Relaxed structures from a DFT study of interstitial H in amorphous Ga2O3

They can include metastable forms and reference structures, such as a clean host or a free molecule. Learned potentials proposed many of the starting structures, and made any amorphous part.

A periodic cell (Ga72HO108, charge +1), relaxed in HSE06:
181
Lattice="12.8654 0 0 0 12.8654 0 0 0 12.8654" pbc="T T T"
O 7.607 4.733 0.033
O 2.2 9.508 0.011
O 12.762 12.066 0.067
Ga 10.708 6.219 0.154
O 4.996 11.202 0.172
O 6.463 7.118 0.295
Ga 5.861 4.25 0.39
Ga 6.823 11.213 0.394
O 3.386 0.949 0.524
O 12.161 9.341 0.482
O 1.786 6.28 0.608
Ga 7 1.337 0.742
Ga 1.929 2.048 1.009
Ga 7.958 6.42 0.953
Ga 2.226 8.011 1.026
Ga 11.302 11.236 0.982
O 2.559 3.84 1.095
O 9.77 10.09 1.089
Ga 5.308 8.181 1.198
O 12.764 4.178 1.403
Ga 4.325 12.438 1.362
O 8.356 2.352 1.455
Ga 11.437 1.475 1.718
O 10.526 12.759 1.831
O 5.839 0.561 1.977
O 0.398 1.489 2.023
O 10.961 6.26 1.971
O 3.733 7.726 2.005
Ga 1.467 5.182 2.071
O 7.583 11.48 2.119
O 5.464 4.073 2.199
O 6.065 9.47 2.205
Ga 12.323 9.037 2.318
Ga 8.474 9.924 2.474
O 8.345 5.587 2.563
O 8.394 8.099 2.613
O 1.156 8.376 2.58
O 10.669 2.886 2.667
O 12.227 10.856 2.69
Ga 11.584 4.628 2.764
O 3.773 11.519 2.84
O 2.698 2.226 3.026
Ga 3.801 3.714 2.986
O 5.888 6.694 3.092
Ga 6.752 4.93 3.331
O 2.991 5.378 3.262
Ga 9.938 7.108 3.294
Ga 8.973 2.44 3.445
Ga 9.866 12.359 3.543
Ga 6.753 12.716 3.462
O 0.277 5.362 3.586
Ga 1.092 1.728 3.72
Ga 4.128 6.9 3.67
O 11.222 8.43 3.681
O 8.475 0.656 3.773
Ga 5.303 9.873 3.809
O 7.424 3.28 3.941
H 9.513 4.943 3.955
O 9.409 10.628 3.955
O 10.415 5.2 4.217
Ga 7.329 7.412 4.181
Ga 1.989 8.878 4.162
Ga 2.745 11.896 4.243
O 1.221 0.035 4.318
O 3.834 8.838 4.332
Ga 12.723 11.576 4.347
O 11.339 0.12 4.465
O 6.049 11.37 4.588
O 1.521 10.534 4.677
O 5.801 0.918 4.804
O 4.554 3.634 4.773
O 12.86 2.529 4.926
O 9.122 7.57 4.952
O 6.45 8.8 4.971
Ga 6.128 2.636 5.106
O 7.042 5.729 5.059
Ga 10.372 9.488 5.079
O 9.994 2.779 5.302
Ga 0.683 6.062 5.256
O 1.674 7.583 5.413
O 4.111 6.506 5.538
Ga 11.344 1.575 5.637
O 11.852 10.532 5.659
O 3.578 12.109 5.876
Ga 10.68 4.504 6.017
O 1.795 4.66 5.957
Ga 3.694 4.775 5.958
Ga 5.428 12.414 6.051
O 12.015 6.18 6.3
Ga 0.76 3.256 6.488
O 6.803 3.284 6.638
Ga 7.563 4.986 6.636
Ga 3.253 7.716 6.695
O 9.333 5.425 6.812
Ga 6.397 8.816 6.773
O 9.78 9.181 6.78
Ga 9.278 7.331 6.875
O 11.906 3.586 7.085
O 8.841 11.947 7.137
O 1.542 1.78 7.189
Ga 2.531 11.313 7.19
O 11.6 0.723 7.302
O 2.926 9.495 7.279
Ga 12.433 10.411 7.403
O 7.524 7.56 7.468
O 5.991 10.418 7.523
O 6.235 0.072 7.571
O 4.212 4.581 7.687
O 0.821 11.761 7.675
O 4.976 8.031 7.784
O 0.151 8.711 7.848
Ga 12.082 7.016 8.032
Ga 10.119 12.752 8.035
O 2.379 6.882 8.147
Ga 5.806 3.574 8.223
Ga 7.423 11.554 8.222
O 4.667 2.061 8.302
O 6.816 5.171 8.31
Ga 2.906 2.294 8.357
O 10.355 7.526 8.505
Ga 0.301 0.79 8.556
O 3.657 11.661 8.605
Ga 9.827 9.318 8.726
Ga 4.396 9.835 8.7
O 11.014 10.874 8.657
Ga 6.148 6.806 8.783
Ga 11.664 3.824 8.969
Ga 1.687 8.416 9.044
O 2.152 3.818 9.053
O 12.426 5.532 9.109
Ga 3.16 5.458 9.169
O 8.189 9.973 9.225
Ga 5.999 0.901 9.253
O 6.957 2.525 9.349
O 9.914 3.853 9.287
O 9.614 0.861 9.484
O 12.725 2.421 9.514
O 2.075 1.063 9.581
Ga 8.784 2.559 9.699
O 4.774 6.093 9.891
O 3.038 9.223 9.928
O 7.294 12.496 9.879
Ga 3.206 12.564 10.113
O 12.428 12.797 10.145
O 0.423 7.77 10.204
O 5.306 10.205 10.333
O 6.717 7.636 10.375
Ga 6.952 9.456 10.507
Ga 11.397 11.24 10.492
Ga 1.42 2.895 10.593
O 4.696 0.664 10.65
O 2.271 5.825 10.839
Ga 0.407 5.985 10.752
O 10.448 9.221 10.914
O 0.025 10.225 10.889
Ga 8.708 0.132 11.103
O 3.158 3.215 11.438
O 0.277 4.224 11.398
O 8.674 2.113 11.52
Ga 5.345 6.884 11.519
Ga 12.175 8.583 11.502
O 2.689 11.528 11.496
Ga 3.819 9.922 11.619
O 10.178 11.941 11.656
Ga 12.488 0.699 11.806
Ga 4.25 1.856 11.961
O 12.066 6.779 12.031
O 1.036 1.826 12.179
O 7.622 9.851 12.204
Ga 1.123 10.833 12.225
O 4.481 8.339 12.338
Ga 2.869 4.938 12.362
Ga 9.346 9.177 12.407
O 4.658 5.372 12.507
O 7.516 12.79 12.578
O 5.818 2.487 12.692
Ga 12.076 3.576 12.674
O 10.398 4.419 12.702
O 11.349 1.864 12.758
Ga 8.877 3.364 12.837
O 9.266 7.327 12.835

A periodic cell (Ga72HO108, charge +1), relaxed in r2SCAN:
181
Lattice="12.8654 0 0 0 12.8654 0 0 0 12.8654" pbc="T T T"
O 7.617 4.773 0.022
O 2.213 9.522 0.004
O 12.756 12.039 0.055
Ga 10.735 6.223 0.185
O 4.998 11.193 0.155
O 6.488 7.154 0.284
Ga 5.878 4.273 0.387
Ga 6.835 11.198 0.403
O 3.404 0.963 0.524
O 12.141 9.295 0.467
O 1.779 6.274 0.621
Ga 7.011 1.35 0.716
Ga 1.928 2.039 1.012
Ga 7.988 6.493 0.99
Ga 2.218 8.018 1.015
Ga 11.314 11.189 0.985
O 2.583 3.836 1.124
O 9.765 10.066 1.091
Ga 5.311 8.169 1.221
Ga 4.33 12.442 1.348
O 8.354 2.371 1.451
O 12.793 4.125 1.495
Ga 11.432 1.432 1.728
O 10.512 12.717 1.796
O 5.851 0.56 1.954
O 0.407 1.42 2.006
O 11.015 6.235 1.979
O 3.719 7.75 2.017
Ga 1.464 5.216 2.119
O 7.613 11.462 2.115
O 5.476 4.055 2.197
O 6.075 9.483 2.204
Ga 12.257 8.938 2.317
O 8.376 5.569 2.543
Ga 8.473 9.867 2.477
O 8.395 8.041 2.603
O 1.139 8.366 2.559
O 10.681 2.824 2.694
O 12.212 10.782 2.683
O 3.781 11.528 2.832
Ga 3.781 3.718 2.927
Ga 11.609 4.599 2.868
O 2.7 2.203 3.04
O 5.89 6.706 3.046
Ga 6.791 4.928 3.297
O 3.022 5.386 3.279
Ga 8.97 2.451 3.43
Ga 9.956 6.832 3.432
Ga 6.767 12.704 3.435
Ga 9.836 12.322 3.505
O 0.324 5.442 3.619
O 8.466 0.646 3.745
Ga 1.073 1.725 3.709
Ga 4.141 6.908 3.678
O 11.198 8.33 3.704
Ga 5.318 9.875 3.818
O 7.399 3.267 3.929
O 9.403 10.589 3.954
Ga 7.338 7.419 4.148
Ga 2.001 8.896 4.112
Ga 2.746 11.924 4.23
O 1.205 0.044 4.347
O 10.557 5.17 4.273
O 3.85 8.855 4.342
Ga 12.726 11.552 4.31
O 11.332 0.089 4.406
O 6.08 11.368 4.583
O 1.536 10.546 4.66
O 5.798 0.911 4.786
O 4.501 3.64 4.777
O 12.791 2.539 4.873
Ga 6.042 2.649 4.99
O 6.949 5.725 5.04
O 9.104 7.52 4.98
O 6.466 8.792 4.974
Ga 10.398 9.442 5.053
O 9.86 2.614 5.326
Ga 0.573 6.19 5.307
O 1.707 7.634 5.399
Ga 11.323 1.511 5.595
O 4.138 6.527 5.556
O 11.846 10.545 5.641
Ga 10.46 4.343 5.888
Ga 3.607 4.813 5.924
O 3.59 12.146 5.862
O 1.722 4.745 5.978
Ga 5.443 12.401 6.04
Ga 0.676 3.321 6.42
O 12.029 6.494 6.427
O 6.813 3.243 6.612
Ga 7.515 5.394 6.706
Ga 3.233 7.761 6.659
Ga 6.464 8.78 6.78
O 9.794 9.18 6.776
H 7.478 2.59 6.887
O 9.333 5.394 6.855
Ga 9.482 7.303 6.87
O 11.82 3.669 7
O 1.502 1.871 7.149
O 8.85 11.982 7.113
Ga 2.553 11.354 7.183
O 11.599 0.737 7.292
O 3.011 9.546 7.266
O 7.571 7.394 7.363
Ga 12.454 10.495 7.375
O 6.261 0.107 7.545
O 6.032 10.417 7.484
O 4.162 4.57 7.655
O 0.847 11.847 7.654
O 5.026 8.037 7.805
O 0.235 8.861 7.857
Ga 10.137 12.743 8.05
O 2.389 6.941 8.149
Ga 12.179 7.107 8.191
Ga 7.44 11.557 8.199
O 4.64 2.069 8.302
Ga 2.874 2.378 8.307
Ga 5.726 3.595 8.261
O 6.737 5.156 8.332
Ga 0.303 0.826 8.54
O 10.394 7.558 8.571
O 11.016 10.922 8.646
O 3.688 11.704 8.601
Ga 9.853 9.337 8.73
Ga 4.414 9.859 8.692
Ga 6.075 6.809 8.833
Ga 11.611 3.829 8.894
O 2.127 3.868 9.082
O 12.411 5.477 9.144
Ga 1.688 8.488 9.056
O 9.86 3.851 9.232
Ga 3.111 5.502 9.181
O 8.177 9.944 9.176
Ga 5.984 0.88 9.252
O 6.974 2.502 9.253
O 9.629 0.855 9.506
O 2.072 1.113 9.542
O 12.693 2.451 9.501
Ga 8.787 2.547 9.727
O 4.746 6.063 9.928
O 3.05 9.25 9.947
O 7.294 12.482 9.868
O 0.306 7.716 10.046
Ga 3.189 12.606 10.101
O 12.458 12.794 10.141
O 5.324 10.227 10.322
O 6.711 7.633 10.377
Ga 6.961 9.461 10.499
Ga 11.424 11.237 10.493
Ga 1.411 2.889 10.598
O 4.7 0.678 10.656
Ga 0.391 5.943 10.76
O 2.259 5.908 10.859
O 10.454 9.25 10.888
O 0.057 10.188 10.864
Ga 8.714 0.113 11.107
O 3.163 3.245 11.435
O 8.646 2.122 11.536
O 0.371 4.22 11.516
Ga 12.162 8.566 11.476
O 2.693 11.564 11.491
Ga 5.34 6.89 11.555
Ga 3.852 9.964 11.644
O 10.192 11.935 11.654
Ga 12.485 0.692 11.813
Ga 4.251 1.885 11.963
O 12.095 6.777 12.032
O 1.073 1.777 12.163
O 7.635 9.855 12.188
Ga 1.136 10.838 12.21
O 4.479 8.353 12.349
Ga 2.842 4.953 12.372
Ga 9.361 9.175 12.398
O 4.641 5.399 12.55
O 7.515 12.781 12.569
O 5.835 2.51 12.665
Ga 12.095 3.578 12.742
O 10.424 4.425 12.68
O 11.359 1.861 12.767
Ga 8.883 3.4 12.844
O 9.293 7.328 12.798

A periodic cell (Ga72HO108, charge +1), relaxed in HSE06:
181
Lattice="12.8654 0 0 0 12.8654 0 0 0 12.8654" pbc="T T T"
O 2.213 9.516 0.003
O 12.758 12.032 0.049
O 7.608 4.782 0.051
O 5.003 11.202 0.148
Ga 10.718 6.224 0.186
O 6.469 7.151 0.298
Ga 5.873 4.275 0.405
Ga 6.836 11.202 0.394
O 3.408 0.973 0.518
O 12.16 9.29 0.489
O 1.774 6.279 0.628
Ga 7.012 1.349 0.704
Ga 1.929 2.046 0.999
Ga 7.976 6.518 1.003
Ga 2.212 8.021 1.025
Ga 11.352 11.179 1.015
O 2.568 3.841 1.126
O 9.789 10.083 1.081
Ga 5.293 8.183 1.218
Ga 4.328 12.446 1.338
O 8.35 2.371 1.438
O 12.781 4.13 1.491
Ga 11.44 1.44 1.721
O 10.551 12.713 1.815
O 5.864 0.543 1.938
O 0.412 1.437 2
O 10.998 6.227 1.98
O 3.715 7.729 2.01
Ga 1.461 5.214 2.117
O 7.611 11.441 2.107
O 5.471 4.063 2.212
O 6.04 9.489 2.203
Ga 12.27 8.93 2.332
Ga 8.515 9.88 2.47
O 8.363 5.607 2.56
O 8.385 8.068 2.604
O 1.149 8.372 2.577
O 10.678 2.819 2.691
O 12.229 10.771 2.703
O 3.75 11.56 2.813
Ga 3.777 3.722 2.94
Ga 11.608 4.604 2.865
O 2.697 2.215 3.041
O 5.888 6.708 3.06
Ga 6.789 4.941 3.307
O 3.018 5.384 3.278
Ga 8.967 2.444 3.415
Ga 9.949 6.819 3.434
Ga 6.774 12.691 3.418
Ga 9.856 12.332 3.514
O 0.325 5.443 3.615
O 8.471 0.639 3.723
Ga 1.077 1.722 3.701
Ga 4.138 6.905 3.676
O 11.186 8.329 3.696
Ga 5.334 9.855 3.833
O 7.41 3.277 3.921
O 9.427 10.6 3.95
Ga 7.34 7.423 4.145
Ga 2.011 8.901 4.128
Ga 2.745 11.933 4.225
O 1.203 0.042 4.329
O 10.563 5.161 4.273
O 3.855 8.845 4.325
Ga 12.739 11.547 4.326
O 11.338 0.071 4.436
O 6.056 11.378 4.574
O 1.552 10.551 4.669
O 5.817 0.926 4.763
O 4.499 3.639 4.784
O 12.801 2.522 4.879
Ga 6.05 2.664 4.977
O 6.942 5.729 5.047
O 9.1 7.503 4.971
O 6.475 8.792 4.987
Ga 10.418 9.449 5.046
O 9.868 2.6 5.323
Ga 0.58 6.189 5.304
O 1.708 7.636 5.407
Ga 11.331 1.506 5.6
O 4.117 6.525 5.554
O 11.873 10.525 5.65
Ga 10.447 4.326 5.88
Ga 3.604 4.812 5.929
O 3.585 12.166 5.857
O 1.72 4.739 5.974
Ga 5.429 12.441 6.009
Ga 0.673 3.318 6.417
O 12.043 6.51 6.423
O 6.809 3.237 6.602
Ga 7.519 5.432 6.713
Ga 3.229 7.753 6.673
O 9.335 5.392 6.844
Ga 6.466 8.756 6.792
O 9.793 9.176 6.752
H 7.469 2.588 6.882
Ga 9.496 7.299 6.856
O 11.821 3.679 6.993
O 8.849 11.971 7.139
O 1.497 1.878 7.159
O 3.055 9.549 7.245
Ga 2.568 11.347 7.18
O 11.597 0.736 7.298
O 7.591 7.388 7.359
Ga 12.475 10.486 7.386
O 6.24 0.079 7.533
O 6.049 10.374 7.527
O 0.861 11.837 7.647
O 4.157 4.571 7.658
O 5.033 8.007 7.805
O 0.253 8.855 7.883
Ga 10.136 12.747 8.055
Ga 5.721 3.592 8.236
O 2.395 6.94 8.166
Ga 12.183 7.111 8.182
Ga 7.429 11.547 8.202
O 4.635 2.067 8.28
Ga 2.87 2.364 8.316
O 6.721 5.158 8.32
Ga 0.302 0.83 8.544
O 10.404 7.579 8.552
O 11.026 10.912 8.641
O 3.689 11.695 8.605
Ga 9.848 9.35 8.693
Ga 4.426 9.859 8.688
Ga 11.614 3.839 8.888
Ga 6.052 6.791 8.851
O 2.142 3.855 9.095
O 12.412 5.49 9.142
Ga 1.689 8.467 9.088
Ga 5.979 0.885 9.23
O 6.97 2.504 9.227
O 9.87 3.852 9.238
Ga 3.106 5.493 9.193
O 8.191 9.943 9.195
O 9.603 0.87 9.487
O 2.069 1.101 9.539
O 12.699 2.459 9.487
Ga 8.779 2.561 9.717
O 4.734 6.052 9.947
O 3.056 9.254 9.936
O 7.281 12.493 9.853
O 0.312 7.718 10.079
Ga 3.192 12.603 10.098
O 12.446 12.799 10.139
O 5.33 10.206 10.325
O 6.701 7.621 10.383
Ga 6.968 9.445 10.501
Ga 11.419 11.231 10.492
O 4.689 0.7 10.636
Ga 1.401 2.894 10.602
Ga 0.376 5.942 10.77
O 2.241 5.887 10.865
O 10.466 9.251 10.909
O 0.051 10.191 10.878
Ga 8.703 0.12 11.087
O 8.631 2.138 11.524
O 3.147 3.244 11.453
O 0.339 4.212 11.505
Ga 12.161 8.569 11.494
O 2.699 11.554 11.483
Ga 5.335 6.886 11.568
Ga 3.857 9.96 11.635
O 10.173 11.945 11.614
Ga 12.485 0.687 11.811
Ga 4.252 1.892 11.959
O 12.077 6.776 12.037
O 1.07 1.773 12.156
O 7.638 9.853 12.188
Ga 1.144 10.834 12.207
O 4.477 8.355 12.346
Ga 2.841 4.955 12.38
Ga 9.366 9.186 12.399
O 4.639 5.39 12.552
O 7.517 12.783 12.56
O 5.828 2.515 12.675
Ga 12.077 3.585 12.743
O 10.409 4.427 12.686
O 11.367 1.861 12.764
Ga 8.865 3.409 12.836
O 9.286 7.34 12.816

A periodic cell (Ga72HO108, charge -1), relaxed in r2SCAN:
181
Lattice="12.8654 0 0 0 12.8654 0 0 0 12.8654" pbc="T T T"
O 4.989 11.226 0.147
Ga 10.72 6.182 0.155
O 0.04 12.087 0.205
Ga 5.875 4.21 0.333
O 6.462 7.071 0.26
O 3.377 0.957 0.535
O 12.111 9.355 0.461
Ga 6.809 11.139 0.479
O 1.761 6.261 0.593
Ga 7.007 1.3 0.751
Ga 11.205 11.241 0.813
Ga 7.953 6.328 0.895
Ga 2.157 8.013 1.007
Ga 1.926 2.054 1.074
O 2.597 3.843 1.11
O 9.73 9.965 1.15
Ga 5.295 8.108 1.187
O 8.376 2.33 1.356
Ga 4.322 12.443 1.357
O 12.774 4.135 1.451
Ga 11.4 1.434 1.744
O 10.491 12.724 1.835
O 5.846 0.543 1.997
O 10.98 6.242 1.954
O 3.685 7.712 1.968
O 0.377 1.473 2.056
Ga 1.459 5.182 2.079
O 6.02 9.476 2.126
O 5.471 4.044 2.152
O 7.594 11.431 2.183
Ga 12.191 9.03 2.309
O 8.323 5.505 2.479
O 1.082 8.395 2.539
Ga 8.491 9.847 2.544
O 10.663 2.837 2.699
O 8.366 8.023 2.662
O 12.142 10.838 2.708
Ga 11.566 4.613 2.815
O 3.766 11.513 2.831
Ga 3.804 3.711 2.946
O 2.677 2.219 3.039
O 5.858 6.688 3.042
Ga 6.772 4.882 3.291
O 3.007 5.372 3.27
Ga 9.925 6.874 3.41
Ga 9.868 12.319 3.546
Ga 6.776 12.712 3.498
Ga 9.034 2.481 3.61
O 0.317 5.394 3.574
Ga 4.114 6.908 3.655
O 11.162 8.347 3.702
O 8.493 0.657 3.783
Ga 1.056 1.734 3.754
Ga 5.284 9.878 3.755
O 7.377 3.21 3.921
O 9.388 10.604 4.017
Ga 1.958 8.89 4.096
O 10.503 5.192 4.215
Ga 7.306 7.383 4.169
Ga 2.747 11.917 4.243
O 3.813 8.845 4.285
Ga 12.708 11.547 4.331
O 1.21 0.043 4.36
O 11.34 0.114 4.477
O 6.048 11.338 4.579
O 1.53 10.542 4.661
O 4.53 3.611 4.758
O 5.802 0.864 4.854
O 12.819 2.561 4.945
O 6.408 8.78 4.932
O 6.978 5.689 5.021
O 9.065 7.504 5.005
Ga 6.094 2.596 5.12
Ga 10.376 9.433 5.1
Ga 0.639 6.11 5.243
O 9.944 2.735 5.347
O 1.686 7.603 5.37
O 4.12 6.524 5.532
O 11.864 10.488 5.647
Ga 11.332 1.559 5.654
Ga 10.647 4.562 5.92
Ga 3.653 4.79 5.907
O 3.583 12.121 5.877
O 1.758 4.694 5.96
Ga 5.457 12.314 6.118
O 12.018 6.258 6.324
Ga 0.692 3.318 6.518
Ga 7.557 4.957 6.581
O 6.782 3.258 6.653
Ga 3.234 7.754 6.655
Ga 6.411 8.881 6.736
O 9.748 9.172 6.8
O 9.31 5.39 6.858
Ga 9.268 7.322 6.907
O 11.829 3.66 7.092
O 8.87 12.04 7.149
O 1.483 1.823 7.193
O 2.93 9.536 7.244
Ga 2.482 11.346 7.162
O 11.539 0.817 7.367
Ga 12.4 10.399 7.41
O 5.983 10.527 7.408
O 7.5 7.611 7.473
O 6.246 0.128 7.612
O 4.163 4.607 7.65
O 0.779 11.8 7.647
O 4.977 8.107 7.767
O 0.219 8.694 7.769
Ga 12.097 7.053 8.05
Ga 9.857 0.333 8.064
O 2.386 6.914 8.124
H 9.021 1.812 8.226
Ga 5.733 3.632 8.203
O 6.793 5.205 8.248
Ga 7.47 11.614 8.247
O 4.631 2.079 8.253
Ga 2.877 2.345 8.329
O 10.344 7.483 8.521
Ga 0.261 0.832 8.581
O 3.621 11.692 8.583
Ga 6.149 6.851 8.737
Ga 4.367 9.865 8.667
O 11.124 10.625 8.719
Ga 9.838 9.286 8.821
O 2.114 3.867 9.039
Ga 11.609 3.894 8.979
Ga 1.664 8.441 9.025
O 12.452 5.553 9.122
Ga 3.136 5.496 9.15
O 8.148 10.007 9.204
Ga 5.977 0.967 9.274
O 12.675 2.476 9.528
O 6.793 2.684 9.48
O 9.913 3.98 9.538
O 2.082 1.142 9.59
Ga 8.648 2.729 9.615
O 4.779 6.101 9.847
O 10.063 12.847 9.83
O 3.031 9.231 9.909
O 7.387 12.67 9.861
Ga 3.162 12.586 10.098
O 0.374 7.812 10.172
O 12.685 12.803 10.237
O 5.303 10.248 10.286
O 6.722 7.642 10.352
Ga 11.33 11.479 10.393
Ga 6.935 9.465 10.503
O 4.675 0.659 10.645
Ga 1.403 2.925 10.585
O 2.282 5.892 10.832
Ga 0.402 6.03 10.774
O 10.294 9.084 10.902
O 12.765 10.28 10.909
Ga 8.788 0.066 11.208
O 8.772 2.033 11.359
O 3.167 3.244 11.403
O 0.334 4.271 11.458
Ga 5.351 6.871 11.487
Ga 12.068 8.633 11.454
O 2.671 11.527 11.475
Ga 3.808 9.929 11.604
Ga 12.603 0.658 11.921
Ga 4.219 1.858 11.953
O 12.053 6.811 12.026
O 10.365 11.787 12.01
O 1.056 1.907 12.233
O 7.583 9.826 12.215
Ga 1.081 10.814 12.198
Ga 2.853 4.947 12.348
O 4.514 8.348 12.299
Ga 9.293 9.098 12.446
O 4.657 5.354 12.477
O 7.553 12.718 12.622
O 5.817 2.434 12.665
Ga 8.911 3.296 12.738
Ga 12.119 3.537 12.698
O 10.428 4.371 12.686
O 11.368 1.821 12.772
O 7.611 4.671 12.756
O 9.241 7.242 12.803
O 2.19 9.481 12.819

A periodic cell (Ga72HO108, charge -1), relaxed in HSE06:
181
Lattice="12.8654 0 0 0 12.8654 0 0 0 12.8654" pbc="T T T"
O 5.001 11.242 0.147
Ga 10.698 6.18 0.157
O 0.051 12.088 0.202
Ga 5.868 4.204 0.344
O 6.441 7.072 0.269
O 3.381 0.964 0.537
O 12.117 9.362 0.474
Ga 6.812 11.14 0.476
O 1.754 6.266 0.594
Ga 7.009 1.295 0.744
Ga 11.212 11.246 0.802
Ga 7.933 6.34 0.901
Ga 2.148 8.016 1.012
Ga 1.928 2.06 1.066
O 2.584 3.849 1.109
O 9.739 9.973 1.137
Ga 5.274 8.127 1.172
O 8.372 2.327 1.334
O 12.759 4.143 1.445
Ga 4.327 12.447 1.356
Ga 11.403 1.444 1.738
O 10.519 12.725 1.845
O 5.862 0.531 1.992
O 10.956 6.231 1.955
O 3.68 7.694 1.953
O 0.378 1.49 2.051
Ga 1.453 5.181 2.072
O 5.989 9.48 2.122
O 5.466 4.047 2.162
O 7.592 11.411 2.183
Ga 12.195 9.042 2.319
O 8.307 5.536 2.49
O 1.084 8.407 2.548
Ga 8.525 9.855 2.543
O 10.658 2.833 2.704
O 8.36 8.044 2.67
O 12.146 10.839 2.725
Ga 11.561 4.618 2.812
O 3.752 11.537 2.824
O 2.671 2.233 3.037
Ga 3.799 3.718 2.956
O 5.854 6.684 3.054
Ga 6.769 4.888 3.298
O 3.002 5.373 3.265
Ga 9.913 6.87 3.411
Ga 9.89 12.324 3.548
Ga 6.787 12.702 3.491
Ga 9.043 2.475 3.631
O 0.318 5.391 3.568
Ga 4.111 6.908 3.647
Ga 1.059 1.729 3.746
O 11.147 8.35 3.693
O 8.505 0.651 3.771
Ga 5.292 9.866 3.76
O 7.39 3.216 3.917
O 9.408 10.612 4.016
Ga 1.962 8.892 4.105
O 10.507 5.187 4.216
Ga 7.3 7.386 4.164
Ga 2.748 11.921 4.241
O 1.21 0.04 4.345
O 3.812 8.836 4.258
Ga 12.718 11.54 4.344
O 11.345 0.098 4.505
O 6.031 11.345 4.575
O 1.542 10.545 4.661
O 5.826 0.873 4.846
O 4.528 3.612 4.762
O 6.407 8.779 4.939
O 12.83 2.542 4.953
O 6.968 5.691 5.025
O 9.054 7.489 4.999
Ga 6.099 2.607 5.109
Ga 10.392 9.44 5.098
Ga 0.649 6.106 5.233
O 9.96 2.725 5.353
O 1.678 7.607 5.376
O 4.096 6.526 5.528
Ga 11.346 1.551 5.661
O 11.889 10.465 5.658
Ga 10.642 4.555 5.918
Ga 3.655 4.793 5.911
O 3.578 12.138 5.873
O 1.759 4.689 5.955
Ga 5.447 12.34 6.099
O 12.028 6.258 6.309
Ga 0.695 3.315 6.514
O 6.779 3.268 6.641
Ga 7.551 4.966 6.581
Ga 3.228 7.749 6.666
Ga 6.406 8.866 6.741
O 9.306 5.39 6.846
O 9.752 9.165 6.785
Ga 9.259 7.323 6.896
O 11.841 3.681 7.089
O 1.481 1.83 7.205
O 2.968 9.54 7.212
Ga 2.492 11.338 7.158
O 8.86 12.046 7.161
O 11.538 0.825 7.379
Ga 12.416 10.385 7.426
O 5.992 10.503 7.429
O 7.501 7.605 7.474
O 6.226 0.107 7.609
O 4.163 4.605 7.649
O 0.789 11.782 7.642
O 4.981 8.089 7.768
O 0.22 8.677 7.82
Ga 12.086 7.043 8.02
Ga 9.857 0.329 8.069
O 2.392 6.911 8.139
H 9.022 1.811 8.213
O 4.63 2.082 8.248
Ga 5.733 3.629 8.19
O 6.783 5.205 8.242
Ga 7.461 11.606 8.247
Ga 2.877 2.333 8.341
O 10.344 7.489 8.502
Ga 0.261 0.847 8.59
Ga 4.379 9.866 8.65
O 3.62 11.686 8.58
Ga 6.145 6.845 8.744
O 11.129 10.616 8.722
Ga 9.838 9.286 8.812
Ga 11.623 3.911 8.977
O 2.134 3.858 9.051
O 12.452 5.582 9.129
Ga 1.665 8.41 9.062
Ga 3.141 5.488 9.159
O 8.153 10.001 9.21
Ga 5.977 0.969 9.261
O 12.688 2.494 9.517
O 6.802 2.679 9.454
O 9.924 3.97 9.517
O 2.081 1.131 9.589
Ga 8.653 2.73 9.604
O 10.049 12.832 9.829
O 4.777 6.097 9.854
O 3.037 9.237 9.885
O 7.379 12.673 9.852
Ga 3.167 12.58 10.091
O 12.665 12.821 10.235
O 0.427 7.827 10.263
O 5.304 10.231 10.28
O 6.716 7.637 10.354
Ga 11.329 11.48 10.395
Ga 6.936 9.458 10.501
O 4.669 0.672 10.631
Ga 1.402 2.936 10.592
O 2.274 5.865 10.837
Ga 0.395 6.036 10.796
O 10.299 9.08 10.913
O 12.755 10.293 10.925
Ga 8.78 0.073 11.199
O 8.771 2.041 11.346
O 3.161 3.238 11.419
O 0.307 4.268 11.447
Ga 5.35 6.866 11.491
Ga 12.069 8.641 11.477
O 2.675 11.515 11.462
Ga 3.799 9.915 11.577
Ga 12.609 0.659 11.924
Ga 4.219 1.855 11.951
O 12.025 6.809 12.03
O 10.376 11.802 12.01
O 1.059 1.906 12.229
O 7.585 9.827 12.211
Ga 1.087 10.814 12.198
O 4.511 8.349 12.285
Ga 2.858 4.946 12.355
Ga 9.288 9.097 12.445
O 4.66 5.344 12.475
O 7.563 12.716 12.619
O 5.812 2.432 12.672
Ga 8.895 3.301 12.729
Ga 12.103 3.547 12.697
O 10.412 4.372 12.682
O 11.379 1.826 12.773
O 7.6 4.675 12.775
O 9.225 7.245 12.816
O 2.187 9.476 12.814
